Relaxed point defects in MgHg2CdSe4 (I-42m)

Each is one defect in a periodic cell, named by the atoms that it adds and removes. Nearby atoms may have rearranged, and its site needn't be the most stable one. Unless it was free, the lattice is the bulk crystal's, which may come from another functional.

One interstitial Ag atom (AgCd6Hg12Mg6Se24, charge +1), relaxed in r2SCAN+rVV10:
49
Lattice="3.0485 -9.1456 -6.0374 3.0485 9.1456 -6.0374 9.1456 -3.0485 6.0374" pbc="T T T"
Hg 6.126 -3.036 -9.057
Hg 9.123 -0.025 -9.092
Hg 6.116 3.018 -9.01
Se 4.557 -4.513 -7.498
Se 7.661 -1.553 -7.489
Se 4.538 1.548 -7.485
Mg 9.16 -3.03 -6.057
Cd 6.067 -6.113 -6.044
Mg 15.219 -3.029 -6.035
Cd 6.118 0.012 -6.043
Cd 12.192 -0.013 -6.035
Mg 3.079 3.047 -6.04
Mg 9.146 3.024 -6.043
Cd 6.094 6.084 -6.018
Se 4.523 -7.656 -4.585
Se 7.682 -4.558 -4.635
Se 13.772 -4.547 -4.588
Se 10.645 -1.577 -4.579
Se 4.511 -1.548 -4.631
Se 7.656 1.565 -4.577
Se 4.533 4.536 -4.581
Hg 5.971 -3.193 -3.184
Hg 9.165 0.001 -3.074
Hg 12.243 -3.047 -3.045
Hg 6.115 3.079 -3.043
Hg 9.117 6.114 -3.003
Hg 9.016 -5.964 -2.847
Hg 3.191 -0.139 -2.844
Se 10.697 -10.705 -1.467
Se 10.737 -4.571 -1.45
Se 7.491 -1.544 -1.526
Se 4.633 1.535 -1.452
Se 10.795 1.559 -1.511
Se 7.585 4.611 -1.456
Se 7.557 -7.629 -1.45
Se 4.612 -4.61 -1.437
Se 1.461 -1.504 -1.42
Mg 12.174 -6.119 -0.023
Cd 9.135 -3.06 -0.001
Mg 6.064 0.006 -0.001
Ag 9.145 0.002 -0.01
Cd 9.142 3.08 0.003
Se 10.74 -7.632 1.444
Se 7.542 -4.585 1.437
Se 4.603 -1.492 1.444
Se 10.788 -1.552 1.514
Se 7.505 1.55 1.515
Hg 9.276 -5.966 2.834
Hg 9.162 0.008 3.079
